Relaxed structures: Si0.34375Ge0.65625/Si0.90625Ge0.09375 on Si0.625Ge0.375(001)

Each layer is strained to the substrate's lattice, and an alloy is one quasirandom cell.

Bulk Si0.90625Ge0.09375, strained in its (001) plane (3 Ge and 29 Si atoms), relaxed in r2SCAN+rVV10:
32
Lattice="7.798 0 0 0 7.798 0 0 0 10.8004" pbc="T T T"
Si 3.892 0.021 0.705
Si 0.004 3.902 0.679
Si 3.895 3.879 0.699
Si 0.007 7.796 0.685
Si 1.946 0 2.035
Si 5.852 0.004 2.03
Si 1.946 3.899 2.035
Si 5.852 3.895 2.029
Si 1.946 1.946 3.376
Si 5.852 1.95 3.381
Si 5.848 5.848 3.374
Si 1.95 5.852 3.369
Si 0.004 1.946 4.721
Si 3.895 1.946 4.721
Si 0.007 5.851 4.714
Si 3.892 5.851 4.715
Si 0.029 3.899 6.045
Si 3.871 3.902 6.051
Si 0.004 7.797 6.066
Si 3.895 7.793 6.072
Si 1.946 0.003 7.421
Si 1.946 3.896 7.42
Ge 5.852 3.921 7.399
Si 5.852 7.777 7.401
Si 1.949 1.949 8.776
Ge 5.849 1.923 8.798
Si 1.925 5.849 8.755
Si 5.873 5.873 8.775
Si 0.004 5.853 10.129
Ge 3.895 5.853 10.129
Si 0.028 1.946 10.15
Si 3.87 1.946 10.151

A superlattice of the two layers (36 Ge and 60 Si atoms), relaxed in r2SCAN:
96
Lattice="7.798 0 0 0 7.798 0 0 0 33.0209" pbc="T T T"
Ge 3.903 0 0.687
Ge 3.926 3.901 0.714
Ge 7.772 3.909 0.706
Ge 7.795 7.79 0.67
Ge 1.946 3.919 2.136
Si 5.854 3.919 2.127
Ge 1.94 7.777 2.118
Ge 5.859 7.778 2.127
Ge 5.881 1.978 3.529
Si 5.855 5.823 3.496
Si 1.945 5.857 3.517
Ge 1.918 1.94 3.552
Ge 3.904 1.925 4.945
Ge 7.795 5.845 4.903
Ge 3.904 5.872 4.88
Si 7.794 1.952 4.967
Si 7.77 0.007 6.298
Si 0.024 3.891 6.303
Ge 3.873 3.916 6.326
Si 3.928 7.779 6.319
Si 1.919 3.927 7.694
Ge 5.88 3.926 7.696
Ge 1.946 7.771 7.672
Si 5.854 7.769 7.672
Ge 5.852 1.917 9.07
Ge 1.945 1.977 9.076
Si 1.94 5.825 9.069
Si 5.856 5.877 9.065
Ge 3.902 5.844 10.446
Ge 7.794 1.95 10.516
Ge 3.902 1.955 10.509
Ge 7.794 5.85 10.455
Ge 3.931 3.916 11.935
Ge 7.766 3.919 11.931
Ge 0.006 7.78 11.914
Ge 3.892 7.783 11.913
Ge 1.946 3.929 13.345
Ge 5.852 7.769 13.345
Si 5.851 3.929 13.352
Ge 1.946 7.767 13.357
Ge 5.875 1.976 14.738
Si 5.847 5.825 14.729
Ge 1.922 1.952 14.763
Si 1.951 5.844 14.754
Ge 3.905 5.844 16.129
Ge 7.792 5.842 16.129
Ge 3.905 1.954 16.168
Si 7.791 1.955 16.167
Si 7.788 0.016 17.508
Si 3.901 3.904 17.541
Si 7.796 3.882 17.522
Si 3.908 7.79 17.529
Si 1.946 0 18.842
Si 1.947 3.898 18.861
Si 5.85 3.9 18.869
Si 5.852 7.796 18.869
Si 1.949 1.942 20.195
Si 5.849 1.949 20.208
Si 5.851 5.848 20.211
Si 1.947 5.855 20.189
Si 0.005 1.943 21.54
Si 3.894 1.944 21.546
Si 0.011 5.853 21.541
Si 3.888 5.853 21.538
Si 0.006 0 22.889
Si 0.03 3.897 22.866
Si 3.869 3.902 22.872
Si 3.894 7.793 22.895
Si 1.946 0.003 24.244
Si 1.946 3.896 24.242
Ge 5.852 3.921 24.22
Si 5.852 7.777 24.222
Si 1.948 1.949 25.597
Ge 5.849 1.922 25.62
Si 1.925 5.849 25.576
Si 5.873 5.874 25.597
Si 0.03 1.945 26.972
Si 3.868 1.945 26.973
Si 0.006 5.854 26.951
Ge 3.893 5.854 26.952
Si 3.887 0.022 28.331
Si 0.005 3.902 28.298
Si 3.894 3.878 28.317
Si 0.012 7.796 28.31
Si 5.852 0.007 29.646
Si 5.851 3.893 29.642
Si 1.946 0.001 29.675
Si 1.947 3.899 29.652
Si 1.945 1.959 31.009
Si 5.853 1.952 30.994
Si 1.953 5.84 31.001
Si 5.846 5.847 30.977
Si 3.905 1.956 32.334
Si 7.792 1.958 32.338
Si 3.907 5.843 32.33
Si 7.791 5.841 32.316
